Relaxed structures from a DFT study of a neutral As atom on Si's site in H-covered Si(001)-2×1, strained by −3.0% in its plane

They can include metastable forms and reference structures, such as a clean host or a free molecule. Learned potentials proposed many of the starting structures, and made any amorphous part.

A slab (AsH48Si223), relaxed in r2SCAN+rVV10 with the first 64 atoms held:
272
Lattice="14.9135 0 0 0 14.9135 0 0 0 32.5" pbc="T T F"
H 1.111 1.864 6
H 2.618 1.864 6
H 4.839 1.864 6
H 6.346 1.864 6
H 8.568 1.864 6
H 10.074 1.864 6
H 12.296 1.864 6
H 13.803 1.864 6
H 1.111 5.593 6
H 2.618 5.593 6
H 4.839 5.593 6
H 6.346 5.593 6
H 8.568 5.593 6
H 10.074 5.593 6
H 12.296 5.593 6
H 13.803 5.593 6
H 1.111 9.321 6
H 2.618 9.321 6
H 4.839 9.321 6
H 6.346 9.321 6
H 8.568 9.321 6
H 10.074 9.321 6
H 12.296 9.321 6
H 13.803 9.321 6
H 1.111 13.049 6
H 2.618 13.049 6
H 4.839 13.049 6
H 6.346 13.049 6
H 8.568 13.049 6
H 10.074 13.049 6
H 12.296 13.049 6
H 13.803 13.049 6
Si 0 1.864 6.993
Si 3.728 1.864 6.993
Si 7.457 1.864 6.993
Si 11.185 1.864 6.993
Si 0 5.593 6.993
Si 3.728 5.593 6.993
Si 7.457 5.593 6.993
Si 11.185 5.593 6.993
Si 0 9.321 6.993
Si 3.728 9.321 6.993
Si 7.457 9.321 6.993
Si 11.185 9.321 6.993
Si 0 13.049 6.993
Si 3.728 13.049 6.993
Si 7.457 13.049 6.993
Si 11.185 13.049 6.993
Si 0 0 8.38
Si 3.728 0 8.38
Si 7.457 0 8.38
Si 11.185 0 8.38
Si 0 3.728 8.38
Si 3.728 3.728 8.38
Si 7.457 3.728 8.38
Si 11.185 3.728 8.38
Si 0 7.457 8.38
Si 3.728 7.457 8.38
Si 7.457 7.457 8.38
Si 11.185 7.457 8.38
Si 0 11.185 8.38
Si 3.728 11.185 8.38
Si 7.457 11.185 8.38
Si 11.185 11.185 8.38
Si 1.864 0 9.765
Si 5.593 0 9.77
Si 9.321 0 9.765
Si 13.049 0 9.77
Si 1.864 3.728 9.765
Si 5.593 3.728 9.77
Si 9.321 3.728 9.765
Si 13.049 3.728 9.77
Si 1.864 7.457 9.765
Si 5.593 7.457 9.77
Si 9.321 7.457 9.765
Si 13.049 7.457 9.77
Si 1.864 11.185 9.765
Si 5.593 11.185 9.77
Si 9.321 11.185 9.765
Si 13.049 11.185 9.77
Si 1.864 1.864 11.151
Si 5.592 1.864 11.162
Si 9.321 1.864 11.151
Si 13.049 1.864 11.161
Si 1.864 5.592 11.151
Si 5.592 5.593 11.162
Si 9.321 5.592 11.151
Si 13.05 5.592 11.162
Si 1.864 9.321 11.151
Si 5.592 9.321 11.162
Si 9.321 9.321 11.151
Si 13.049 9.321 11.162
Si 1.864 13.049 11.151
Si 5.593 13.049 11.161
Si 9.321 13.049 11.151
Si 13.049 13.05 11.162
Si 0.006 1.865 12.544
Si 3.722 1.863 12.546
Si 7.463 1.864 12.545
Si 11.179 1.863 12.545
Si 0.006 5.592 12.546
Si 3.722 5.591 12.546
Si 7.463 5.593 12.545
Si 11.179 5.591 12.545
Si 0.006 9.322 12.546
Si 3.722 9.321 12.546
Si 7.463 9.322 12.545
Si 11.179 9.321 12.546
Si 3.722 13.049 12.545
Si 11.179 13.049 12.546
Si 0.006 13.05 12.545
Si 7.463 13.05 12.545
Si 0.012 0.001 13.933
Si 3.717 -0.001 13.935
Si 7.467 0 13.935
Si 11.174 0 13.935
Si 0.011 3.728 13.934
Si 3.717 3.727 13.935
Si 7.467 3.729 13.934
Si 11.175 3.727 13.934
Si 0.011 7.457 13.933
Si 3.717 7.456 13.934
Si 7.467 7.457 13.934
Si 11.175 7.456 13.934
Si 0.011 11.187 13.934
Si 3.716 11.185 13.935
Si 7.467 11.186 13.934
Si 11.175 11.185 13.934
Si 1.864 0.001 15.345
Si 5.592 0 15.303
Si 9.32 0 15.345
Si 13.051 -0.001 15.301
Si 1.864 3.727 15.346
Si 5.592 3.727 15.303
Si 9.321 3.726 15.344
Si 13.05 3.726 15.303
Si 1.863 7.457 15.345
Si 5.592 7.457 15.302
Si 9.321 7.456 15.343
Si 13.05 7.456 15.302
Si 1.863 11.187 15.345
Si 5.592 11.187 15.303
Si 9.321 11.187 15.344
Si 13.05 11.187 15.303
Si 1.864 1.863 16.745
Si 5.591 1.863 16.686
Si 9.321 1.864 16.744
Si 13.052 1.862 16.685
Si 1.862 5.592 16.742
Si 5.59 5.592 16.682
Si 9.321 5.592 16.74
Si 13.052 5.591 16.683
Si 1.862 9.322 16.742
Si 5.59 9.322 16.683
Si 9.321 9.321 16.74
Si 13.052 9.321 16.683
Si 9.32 13.05 16.744
Si 1.863 13.051 16.744
Si 5.591 13.05 16.686
Si 13.052 13.051 16.685
Si 3.759 1.865 18.106
Si 7.426 1.859 18.104
Si 11.218 1.86 18.101
Si 14.884 1.859 18.106
Si 3.757 5.593 18.101
Si 7.426 5.587 18.098
Si 11.217 5.591 18.099
Si 14.883 5.588 18.105
Si 3.757 9.327 18.101
Si 7.426 9.322 18.098
Si 11.217 9.326 18.098
Si 14.883 9.319 18.105
Si 14.884 13.048 18.106
Si 3.757 13.055 18.105
Si 7.425 13.051 18.104
Si 11.217 13.056 18.102
Si 3.771 0.003 19.499
Si 11.231 0.002 19.499
Si 3.769 3.732 19.493
Si 7.408 3.726 19.492
Si 11.241 3.725 19.487
Si 14.872 3.724 19.494
Si 3.763 7.461 19.486
Si 7.408 7.455 19.482
Si 11.239 7.458 19.482
Si 14.871 7.454 19.493
Si 3.768 11.19 19.492
Si 7.407 11.183 19.491
Si 11.239 11.19 19.487
Si 14.871 11.183 19.494
Si 7.41 14.911 19.5
Si 14.868 14.91 19.498
Si 1.863 0 20.803
Si 9.32 -0.001 20.803
Si 1.864 3.726 20.802
Si 9.326 3.705 20.78
Si 1.863 7.457 20.802
Si 9.323 7.456 20.774
Si 1.863 11.188 20.802
Si 9.324 11.205 20.78
Si 5.591 0.001 20.974
Si 5.59 3.72 20.968
Si 13.054 3.72 20.967
Si 5.587 7.458 20.952
Si 13.049 7.456 20.966
Si 5.589 11.196 20.966
Si 13.051 11.19 20.969
Si 13.049 14.912 20.974
Si 9.347 5.583 22.119
Si 9.341 9.329 22.121
Si 1.862 1.863 22.164
Si 9.323 1.862 22.168
Si 1.862 5.592 22.16
Si 1.86 9.322 22.16
Si 9.322 13.049 22.166
Si 1.862 13.051 22.163
Si 5.583 1.865 22.397
Si 13.055 1.862 22.396
Si 5.554 5.599 22.373
Si 13.067 5.589 22.38
Si 5.55 9.317 22.371
Si 13.064 9.321 22.383
Si 13.054 13.048 22.396
Si 5.582 13.051 22.397
Si 7.547 5.504 23.586
Si 7.539 9.414 23.587
Si 0.093 1.864 23.679
Si 3.63 1.86 23.679
Si 7.544 1.862 23.672
Si 11.098 1.853 23.676
Si 11.103 5.549 23.651
Si 0.096 5.592 23.68
Si 3.622 5.588 23.687
Si 0.094 9.326 23.68
Si 3.621 9.321 23.686
Si 11.099 9.355 23.652
Si 3.63 13.05 23.679
Si 0.093 13.053 23.679
Si 7.542 13.055 23.67
Si 11.096 13.051 23.675
As 8.141 7.458 24.799
Si 0.666 0.002 24.948
Si 8.126 0.001 24.949
Si 0.665 3.727 24.947
Si 3.057 3.72 24.949
Si 0.66 7.459 24.945
Si 3.052 7.455 24.949
Si 10.581 7.45 24.869
Si 0.665 11.19 24.947
Si 3.057 11.189 24.949
Si 3.058 14.912 24.948
Si 10.518 14.909 24.949
Si 8.135 3.719 24.956
Si 10.524 3.712 24.952
Si 8.129 11.199 24.956
Si 10.519 11.194 24.952
H 7.572 7.453 26.197
H 0.083 0.003 26.322
H 7.54 0.003 26.323
H 0.083 3.734 26.321
H 3.641 3.725 26.323
H 11.105 3.742 26.326
H 7.52 3.78 26.315
H 0.078 7.46 26.32
H 3.636 7.454 26.324
H 10.913 7.452 26.322
H 7.516 11.143 26.315
H 0.083 11.186 26.322
H 3.641 11.181 26.323
H 11.1 11.162 26.326
H 3.642 14.911 26.323
H 11.098 14.907 26.325

A slab (AsH48Si223), relaxed in r2SCAN+rVV10 with the first 64 atoms held:
272
Lattice="14.9135 0 0 0 14.9135 0 0 0 32.5" pbc="T T F"
H 1.111 1.864 6
H 2.618 1.864 6
H 4.839 1.864 6
H 6.346 1.864 6
H 8.568 1.864 6
H 10.074 1.864 6
H 12.296 1.864 6
H 13.803 1.864 6
H 1.111 5.593 6
H 2.618 5.593 6
H 4.839 5.593 6
H 6.346 5.593 6
H 8.568 5.593 6
H 10.074 5.593 6
H 12.296 5.593 6
H 13.803 5.593 6
H 1.111 9.321 6
H 2.618 9.321 6
H 4.839 9.321 6
H 6.346 9.321 6
H 8.568 9.321 6
H 10.074 9.321 6
H 12.296 9.321 6
H 13.803 9.321 6
H 1.111 13.049 6
H 2.618 13.049 6
H 4.839 13.049 6
H 6.346 13.049 6
H 8.568 13.049 6
H 10.074 13.049 6
H 12.296 13.049 6
H 13.803 13.049 6
Si 0 1.864 6.993
Si 3.728 1.864 6.993
Si 7.457 1.864 6.993
Si 11.185 1.864 6.993
Si 0 5.593 6.993
Si 3.728 5.593 6.993
Si 7.457 5.593 6.993
Si 11.185 5.593 6.993
Si 0 9.321 6.993
Si 3.728 9.321 6.993
Si 7.457 9.321 6.993
Si 11.185 9.321 6.993
Si 0 13.049 6.993
Si 3.728 13.049 6.993
Si 7.457 13.049 6.993
Si 11.185 13.049 6.993
Si 0 0 8.38
Si 3.728 0 8.38
Si 7.457 0 8.38
Si 11.185 0 8.38
Si 0 3.728 8.38
Si 3.728 3.728 8.38
Si 7.457 3.728 8.38
Si 11.185 3.728 8.38
Si 0 7.457 8.38
Si 3.728 7.457 8.38
Si 7.457 7.457 8.38
Si 11.185 7.457 8.38
Si 0 11.185 8.38
Si 3.728 11.185 8.38
Si 7.457 11.185 8.38
Si 11.185 11.185 8.38
Si 1.864 0 9.765
Si 5.593 0 9.77
Si 9.321 0 9.765
Si 13.049 0 9.77
Si 1.864 3.728 9.765
Si 5.593 3.728 9.77
Si 9.321 3.728 9.765
Si 13.049 3.728 9.77
Si 1.864 7.457 9.765
Si 5.593 7.457 9.77
Si 9.321 7.457 9.765
Si 13.049 7.457 9.77
Si 1.864 11.185 9.765
Si 5.593 11.185 9.77
Si 9.321 11.185 9.765
Si 13.049 11.185 9.77
Si 1.864 1.864 11.151
Si 5.593 1.864 11.161
Si 9.321 1.864 11.151
Si 13.05 1.864 11.161
Si 1.864 5.592 11.151
Si 5.593 5.593 11.161
Si 9.322 5.592 11.151
Si 13.05 5.593 11.161
Si 1.864 9.321 11.151
Si 5.593 9.321 11.161
Si 9.321 9.321 11.151
Si 13.05 9.321 11.161
Si 1.864 13.049 11.151
Si 5.593 13.049 11.161
Si 9.322 13.049 11.152
Si 13.049 13.05 11.161
Si 0.006 1.864 12.546
Si 3.723 1.862 12.545
Si 7.463 1.864 12.545
Si 11.18 1.863 12.545
Si 0.006 5.593 12.546
Si 3.722 5.592 12.545
Si 7.463 5.593 12.545
Si 11.18 5.592 12.546
Si 0.006 9.322 12.546
Si 3.722 9.321 12.545
Si 7.463 9.322 12.545
Si 11.18 9.32 12.545
Si 3.722 13.048 12.545
Si 7.463 13.05 12.545
Si 11.18 13.048 12.546
Si 0.005 13.05 12.545
Si 0.01 0 13.935
Si 7.469 0 13.935
Si 11.176 -0.001 13.935
Si 0.011 3.728 13.935
Si 3.718 3.727 13.934
Si 7.469 3.728 13.933
Si 11.176 3.727 13.934
Si 0.011 7.457 13.935
Si 3.717 7.457 13.934
Si 7.468 7.457 13.934
Si 11.176 7.456 13.934
Si 0.009 11.187 13.934
Si 3.717 11.185 13.935
Si 7.468 11.186 13.934
Si 11.175 11.184 13.935
Si 3.718 14.912 13.935
Si 13.05 -0.001 15.305
Si 1.865 3.727 15.344
Si 5.593 3.726 15.301
Si 9.322 3.726 15.343
Si 13.05 3.727 15.305
Si 1.864 7.458 15.344
Si 5.593 7.458 15.301
Si 9.322 7.457 15.343
Si 13.05 7.457 15.305
Si 1.863 11.187 15.343
Si 5.593 11.187 15.302
Si 9.322 11.186 15.345
Si 13.049 11.184 15.306
Si 1.864 14.912 15.344
Si 5.593 14.911 15.303
Si 9.322 14.911 15.345
Si 1.864 1.863 16.74
Si 5.593 1.862 16.683
Si 9.325 1.862 16.742
Si 13.052 1.863 16.688
Si 1.864 5.592 16.74
Si 5.592 5.592 16.68
Si 9.324 5.592 16.739
Si 13.052 5.591 16.686
Si 1.862 9.324 16.74
Si 5.592 9.322 16.683
Si 9.323 9.321 16.741
Si 13.052 9.32 16.688
Si 1.863 13.049 16.743
Si 5.593 13.049 16.687
Si 9.322 13.048 16.745
Si 13.05 13.048 16.688
Si 3.759 1.86 18.1
Si 7.429 1.853 18.099
Si 11.217 1.86 18.106
Si 14.887 1.858 18.106
Si 3.759 5.594 18.1
Si 7.428 5.589 18.095
Si 11.216 5.593 18.103
Si 14.886 5.589 18.105
Si 3.756 9.33 18.098
Si 7.428 9.325 18.099
Si 11.215 9.325 18.105
Si 14.886 9.319 18.107
Si 7.428 13.046 18.105
Si 11.216 13.05 18.107
Si 14.884 13.045 18.106
Si 3.758 13.052 18.103
Si 3.772 0 19.496
Si 11.234 -0.001 19.499
Si 3.765 3.728 19.486
Si 7.413 3.723 19.479
Si 11.241 3.729 19.491
Si 14.875 3.724 19.494
Si 3.763 7.463 19.482
Si 7.412 7.455 19.479
Si 11.239 7.457 19.491
Si 14.874 7.453 19.495
Si 3.771 11.19 19.495
Si 7.412 11.183 19.497
Si 11.233 11.186 19.499
Si 14.869 11.183 19.498
Si 7.413 14.909 19.497
Si 14.87 14.909 19.497
Si 1.868 3.725 20.803
Si 9.321 3.701 20.782
Si 1.868 7.458 20.803
Si 9.319 7.477 20.783
Si 1.864 11.186 20.801
Si 9.321 11.188 20.8
Si 1.864 14.91 20.801
Si 9.323 14.905 20.8
Si 5.593 3.701 20.947
Si 5.591 7.484 20.945
Si 13.057 3.72 20.968
Si 13.055 7.46 20.968
Si 5.59 11.192 20.967
Si 13.051 11.185 20.973
Si 5.592 14.906 20.968
Si 13.053 14.908 20.973
Si 9.394 5.588 22.103
Si 1.863 1.86 22.161
Si 9.329 1.854 22.164
Si 1.881 5.591 22.159
Si 1.863 9.323 22.161
Si 9.326 9.325 22.164
Si 1.864 13.048 22.163
Si 9.323 13.046 22.169
Si 5.52 5.595 22.314
Si 5.578 1.856 22.388
Si 13.06 1.86 22.392
Si 13.075 5.589 22.378
Si 5.576 9.329 22.387
Si 13.057 9.319 22.393
Si 5.59 13.049 22.397
Si 13.054 13.046 22.397
As 7.558 5.59 23.608
Si 7.54 1.848 23.657
Si 11.104 1.847 23.674
Si 0.097 1.863 23.68
Si 3.631 1.855 23.676
Si 0.11 5.594 23.678
Si 3.64 5.59 23.701
Si 11.118 5.585 23.669
Si 0.096 9.323 23.679
Si 3.63 9.324 23.676
Si 7.536 9.336 23.656
Si 11.101 9.326 23.674
Si 0.095 13.05 23.678
Si 3.635 13.046 23.676
Si 7.547 13.049 23.678
Si 11.098 13.042 23.678
Si 0.669 -0.001 24.946
Si 0.674 3.727 24.944
Si 3.067 3.714 24.949
Si 8.158 3.697 24.916
Si 10.541 3.721 24.931
Si 0.673 7.46 24.944
Si 3.066 7.465 24.949
Si 8.152 7.484 24.913
Si 10.535 7.451 24.928
Si 0.669 11.187 24.946
Si 3.061 11.186 24.946
Si 10.52 11.182 24.949
Si 3.061 14.907 24.946
Si 10.523 14.904 24.948
Si 8.132 0 24.951
Si 8.129 11.182 24.951
H 7.504 3.887 26.242
H 7.5 7.296 26.24
H 0.088 0.003 26.321
H 7.545 0.016 26.324
H 11.101 0 26.324
H 0.096 3.737 26.321
H 3.651 3.714 26.323
H 11.074 3.749 26.323
H 11.063 7.423 26.322
H 0.094 7.454 26.32
H 3.65 7.461 26.323
H 0.088 11.185 26.321
H 3.646 11.179 26.319
H 7.541 11.17 26.324
H 11.099 11.17 26.325
H 3.647 14.912 26.319

A slab (AsH48Si223, net moment 0.5 μB), relaxed in r2SCAN+rVV10 with the first 64 atoms held:
272
Lattice="14.9135 0 0 0 14.9135 0 0 0 32.5" pbc="T T F"
H 1.111 1.864 6
H 2.618 1.864 6
H 4.839 1.864 6
H 6.346 1.864 6
H 8.568 1.864 6
H 10.074 1.864 6
H 12.296 1.864 6
H 13.803 1.864 6
H 1.111 5.593 6
H 2.618 5.593 6
H 4.839 5.593 6
H 6.346 5.593 6
H 8.568 5.593 6
H 10.074 5.593 6
H 12.296 5.593 6
H 13.803 5.593 6
H 1.111 9.321 6
H 2.618 9.321 6
H 4.839 9.321 6
H 6.346 9.321 6
H 8.568 9.321 6
H 10.074 9.321 6
H 12.296 9.321 6
H 13.803 9.321 6
H 1.111 13.049 6
H 2.618 13.049 6
H 4.839 13.049 6
H 6.346 13.049 6
H 8.568 13.049 6
H 10.074 13.049 6
H 12.296 13.049 6
H 13.803 13.049 6
Si 0 1.864 6.993
Si 3.728 1.864 6.993
Si 7.457 1.864 6.993
Si 11.185 1.864 6.993
Si 0 5.593 6.993
Si 3.728 5.593 6.993
Si 7.457 5.593 6.993
Si 11.185 5.593 6.993
Si 0 9.321 6.993
Si 3.728 9.321 6.993
Si 7.457 9.321 6.993
Si 11.185 9.321 6.993
Si 0 13.049 6.993
Si 3.728 13.049 6.993
Si 7.457 13.049 6.993
Si 11.185 13.049 6.993
Si 0 0 8.38
Si 3.728 0 8.38
Si 7.457 0 8.38
Si 11.185 0 8.38
Si 0 3.728 8.38
Si 3.728 3.728 8.38
Si 7.457 3.728 8.38
Si 11.185 3.728 8.38
Si 0 7.457 8.38
Si 3.728 7.457 8.38
Si 7.457 7.457 8.38
Si 11.185 7.457 8.38
Si 0 11.185 8.38
Si 3.728 11.185 8.38
Si 7.457 11.185 8.38
Si 11.185 11.185 8.38
Si 1.864 0 9.765
Si 5.593 0 9.771
Si 9.321 0 9.765
Si 13.049 0 9.77
Si 1.864 3.728 9.765
Si 5.593 3.728 9.77
Si 9.321 3.728 9.765
Si 13.049 3.728 9.77
Si 1.864 7.457 9.765
Si 5.593 7.457 9.77
Si 9.321 7.457 9.765
Si 13.049 7.457 9.77
Si 1.864 11.185 9.765
Si 5.593 11.185 9.771
Si 9.321 11.186 9.765
Si 13.049 11.185 9.77
Si 1.864 1.864 11.151
Si 5.593 1.864 11.162
Si 9.321 1.864 11.151
Si 13.05 1.863 11.161
Si 1.864 5.593 11.151
Si 5.593 5.593 11.162
Si 9.322 5.592 11.151
Si 13.049 5.593 11.161
Si 1.864 9.321 11.151
Si 5.593 9.321 11.162
Si 9.321 9.321 11.151
Si 13.049 9.322 11.161
Si 1.864 13.049 11.152
Si 5.593 13.049 11.162
Si 9.321 13.05 11.152
Si 13.049 13.049 11.16
Si 0.006 1.864 12.546
Si 3.722 1.863 12.545
Si 7.463 1.864 12.545
Si 11.18 1.862 12.545
Si 0.006 5.593 12.545
Si 3.722 5.592 12.545
Si 7.463 5.593 12.545
Si 11.18 5.592 12.545
Si 0.005 9.323 12.545
Si 3.722 9.321 12.545
Si 7.463 9.322 12.546
Si 11.179 9.321 12.546
Si 3.722 13.048 12.547
Si 11.179 13.048 12.545
Si 0.006 13.05 12.545
Si 7.463 13.05 12.546
Si 0.011 0 13.936
Si 3.717 -0.001 13.936
Si 7.468 0.001 13.936
Si 0.01 3.729 13.934
Si 3.717 3.728 13.933
Si 7.469 3.729 13.934
Si 11.176 3.727 13.934
Si 0.009 7.458 13.934
Si 3.717 7.456 13.934
Si 7.468 7.457 13.934
Si 11.175 7.457 13.934
Si 0.01 11.187 13.934
Si 3.717 11.184 13.936
Si 7.468 11.186 13.936
Si 11.174 11.185 13.936
Si 11.175 14.912 13.934
Si 1.864 0 15.346
Si 5.593 -0.001 15.304
Si 13.05 -0.001 15.304
Si 1.863 3.728 15.342
Si 5.593 3.727 15.3
Si 9.323 3.726 15.343
Si 13.05 3.728 15.304
Si 1.862 7.459 15.342
Si 5.593 7.458 15.301
Si 9.322 7.457 15.343
Si 13.049 7.457 15.304
Si 1.863 11.187 15.344
Si 5.593 11.186 15.304
Si 9.321 11.186 15.346
Si 13.049 11.186 15.304
Si 9.323 14.912 15.344
Si 1.862 1.866 16.742
Si 5.593 1.865 16.685
Si 9.325 1.863 16.742
Si 13.05 1.863 16.685
Si 1.858 5.594 16.737
Si 5.593 5.593 16.68
Si 9.327 5.591 16.738
Si 13.049 5.593 16.684
Si 1.86 9.323 16.741
Si 5.592 9.32 16.685
Si 9.323 9.319 16.742
Si 13.049 9.322 16.685
Si 1.862 13.049 16.744
Si 5.593 13.049 16.687
Si 9.324 13.049 16.745
Si 13.049 13.049 16.687
Si 3.759 1.862 18.103
Si 7.428 1.854 18.101
Si 11.218 1.863 18.106
Si 14.882 1.861 18.106
Si 3.755 5.596 18.094
Si 7.43 5.589 18.094
Si 11.217 5.594 18.105
Si 14.882 5.591 18.105
Si 3.757 9.332 18.1
Si 7.426 9.323 18.104
Si 11.217 9.324 18.106
Si 14.881 9.322 18.106
Si 7.428 13.047 18.104
Si 14.882 13.047 18.107
Si 3.757 13.052 18.104
Si 11.217 13.051 18.107
Si 3.771 0.002 19.497
Si 11.234 0.002 19.498
Si 3.757 3.736 19.484
Si 7.432 3.727 19.481
Si 11.237 3.729 19.494
Si 14.864 3.726 19.494
Si 7.429 7.449 19.484
Si 3.753 7.458 19.48
Si 11.235 7.459 19.494
Si 14.863 7.456 19.493
Si 3.769 11.189 19.496
Si 7.414 11.183 19.496
Si 11.232 11.187 19.497
Si 14.865 11.183 19.498
Si 7.417 14.909 19.496
Si 14.867 14.911 19.497
Si 1.858 3.72 20.798
Si 9.329 3.718 20.797
Si 1.857 7.467 20.797
Si 9.328 7.465 20.798
Si 1.861 11.188 20.8
Si 9.323 11.188 20.799
Si 1.863 14.911 20.799
Si 9.325 14.91 20.8
Si 5.597 3.667 20.92
Si 5.589 7.518 20.919
Si 13.051 0 20.975
Si 13.051 3.728 20.975
Si 13.049 7.457 20.975
Si 5.592 11.187 20.963
Si 13.049 11.185 20.975
Si 5.594 14.912 20.963
Si 1.854 5.594 22.139
Si 9.332 5.591 22.14
Si 1.862 1.86 22.161
Si 9.326 1.859 22.162
Si 1.86 9.326 22.162
Si 9.323 9.326 22.161
Si 9.324 13.049 22.163
Si 1.862 13.05 22.163
Si 5.596 1.854 22.402
Si 13.051 1.865 22.396
As 5.593 5.593 22.382
Si 13.05 5.593 22.396
Si 5.59 9.331 22.402
Si 13.048 9.32 22.396
Si 5.593 13.049 22.395
Si 13.05 13.049 22.394
Si 0.095 1.865 23.677
Si 3.636 1.85 23.669
Si 7.553 1.853 23.672
Si 11.094 1.86 23.678
Si 0.101 5.595 23.675
Si 3.582 5.594 23.692
Si 7.604 5.591 23.694
Si 11.085 5.591 23.675
Si 0.091 9.325 23.678
Si 3.633 9.332 23.672
Si 7.549 9.335 23.669
Si 11.091 9.32 23.677
Si 3.636 13.048 23.672
Si 11.095 13.047 23.676
Si 0.091 13.052 23.676
Si 7.55 13.05 23.672
Si 0.669 0 24.944
Si 0.685 3.729 24.938
Si 3.079 3.706 24.945
Si 8.113 3.707 24.95
Si 10.508 3.725 24.939
Si 0.679 7.46 24.939
Si 3.074 7.478 24.949
Si 8.107 7.479 24.945
Si 10.501 7.457 24.938
Si 0.666 11.19 24.944
Si 3.058 11.191 24.945
Si 8.125 11.192 24.944
Si 10.517 11.185 24.943
Si 3.061 14.907 24.944
Si 8.128 14.908 24.945
Si 10.519 14.909 24.944
H 0.09 0.007 26.32
H 3.649 0.001 26.315
H 7.54 0.002 26.317
H 0.12 3.742 26.319
H 3.672 3.731 26.313
H 7.52 3.732 26.318
H 11.076 3.736 26.319
H 0.111 7.448 26.319
H 11.066 7.444 26.319
H 3.667 7.452 26.317
H 7.514 7.455 26.314
H 0.087 11.187 26.319
H 3.646 11.183 26.316
H 7.537 11.184 26.315
H 11.095 11.178 26.319
H 11.099 14.912 26.319
